Relaxed surfaces of NbTa2C3 (P-3m1)

Miller indices refer to the conventional cell with roughly a = 3.2 Å, c = 7.7 Å. A slab's termination, or an adsorbate's site, needn't be the most stable one. Unless it was free, the lattice is the bulk crystal's, which may come from another functional.

A (01-12) slab (12 C, 4 Nb and 8 Ta atoms), relaxed in RPBE:
24
Lattice="3.1805 0 0 0 9.5436 0 0 0 21.6696" pbc="T T F"
C 1.59 1.612 7.397
C 1.59 4.772 7.417
C 1.59 7.929 7.415
Nb 0 0.003 7.609
Ta 0 3.176 7.596
Ta 0 6.364 7.608
C 0 3.194 9.648
C 0 6.359 9.67
C 0 9.532 9.673
Nb 1.59 1.581 9.772
Ta 1.59 4.765 9.806
Ta 1.59 7.964 9.767
Ta 0 0.005 11.863
Nb 0 3.189 11.898
Ta 0 6.349 11.902
C 1.59 1.576 12.022
C 1.59 4.782 11.997
C 1.59 7.954 12
Ta 1.59 1.594 14.074
Nb 1.59 4.767 14.06
Ta 1.59 7.95 14.062
C 0 3.158 14.272
C 0 6.384 14.254
C 0 9.541 14.252

A (01-12) slab with CO added as an adsorbate (25 C, 8 Nb, 1 O and 16 Ta atoms), relaxed in RPBE with the first 24 atoms held:
50
Lattice="6.361 0 0 0 9.5436 0 0 0 21.6696" pbc="T T F"
C 1.59 1.612 6.147
C 4.771 1.612 6.147
C 1.59 4.772 6.167
C 4.771 4.772 6.167
C 1.59 7.929 6.165
C 4.771 7.929 6.165
Ta 0 3.176 6.346
Ta 3.18 3.176 6.346
Nb 0 0.003 6.359
Nb 3.18 0.003 6.359
Ta 0 6.364 6.358
Ta 3.18 6.364 6.358
C 0 3.194 8.398
C 3.18 3.194 8.398
C 0 6.359 8.42
C 3.18 6.359 8.42
C 0 9.532 8.423
C 3.18 9.532 8.423
Nb 1.59 1.581 8.522
Nb 4.771 1.581 8.522
Ta 1.59 7.964 8.517
Ta 4.771 7.964 8.517
Ta 1.59 4.765 8.556
Ta 4.771 4.765 8.556
Ta 0.013 0.005 10.609
Ta 3.168 0.005 10.609
Nb 0.053 3.212 10.675
Nb 3.127 3.212 10.675
C 1.59 4.787 10.703
Ta 0.037 6.326 10.677
Ta 3.143 6.327 10.677
C 4.771 7.947 10.743
C 1.59 1.572 10.774
C 4.771 1.585 10.762
C 4.771 4.778 10.751
C 1.59 7.954 10.754
Ta 1.59 1.575 12.83
Ta 4.771 1.594 12.812
Nb 4.77 4.768 12.81
Ta 1.59 7.962 12.818
Ta 4.771 7.953 12.804
Nb 1.592 4.76 12.917
C 3.192 3.142 13.019
C 6.349 3.142 13.019
C 3.194 6.4 12.999
C 6.348 6.399 12.999
C 3.181 9.54 13.003
C 6.36 9.54 13.003
C 1.595 4.75 15.14
O 1.6 4.739 16.292

A (01-12) slab with CO added as an adsorbate (25 C, 8 Nb, 1 O and 16 Ta atoms), relaxed in RPBE with the first 24 atoms held:
50
Lattice="6.361 0 0 0 9.5436 0 0 0 21.6696" pbc="T T F"
C 1.59 1.612 6.147
C 4.771 1.612 6.147
C 1.59 4.772 6.167
C 4.771 4.772 6.167
C 1.59 7.929 6.165
C 4.771 7.929 6.165
Ta 0 3.176 6.346
Ta 3.18 3.176 6.346
Nb 0 0.003 6.359
Nb 3.18 0.003 6.359
Ta 0 6.364 6.358
Ta 3.18 6.364 6.358
C 0 3.194 8.398
C 3.18 3.194 8.398
C 0 6.359 8.42
C 3.18 6.359 8.42
C 0 9.532 8.423
C 3.18 9.532 8.423
Nb 1.59 1.581 8.522
Nb 4.771 1.581 8.522
Ta 1.59 7.964 8.517
Ta 4.771 7.964 8.517
Ta 1.59 4.765 8.556
Ta 4.771 4.765 8.556
Nb 0.026 3.186 10.639
Nb 3.155 3.186 10.638
Ta 0.036 9.52 10.636
Ta 3.144 9.52 10.636
C 1.591 4.781 10.75
C 4.771 4.79 10.74
Ta 0.046 6.376 10.68
Ta 3.135 6.377 10.679
C 1.59 7.951 10.701
C 1.59 1.571 10.774
C 4.771 1.572 10.757
C 4.771 7.949 10.75
Ta 1.591 1.596 12.827
Ta 4.77 1.592 12.808
Nb 1.592 4.742 12.819
Nb 4.769 4.765 12.799
Ta 4.77 7.949 12.807
Ta 1.591 7.941 12.921
C 3.193 0.007 12.996
C 6.348 0.007 12.996
C 0 3.154 13.021
C 3.182 3.154 13.021
C 3.196 6.363 12.999
C 6.347 6.362 12.999
C 1.587 7.91 15.127
O 1.584 7.883 16.281
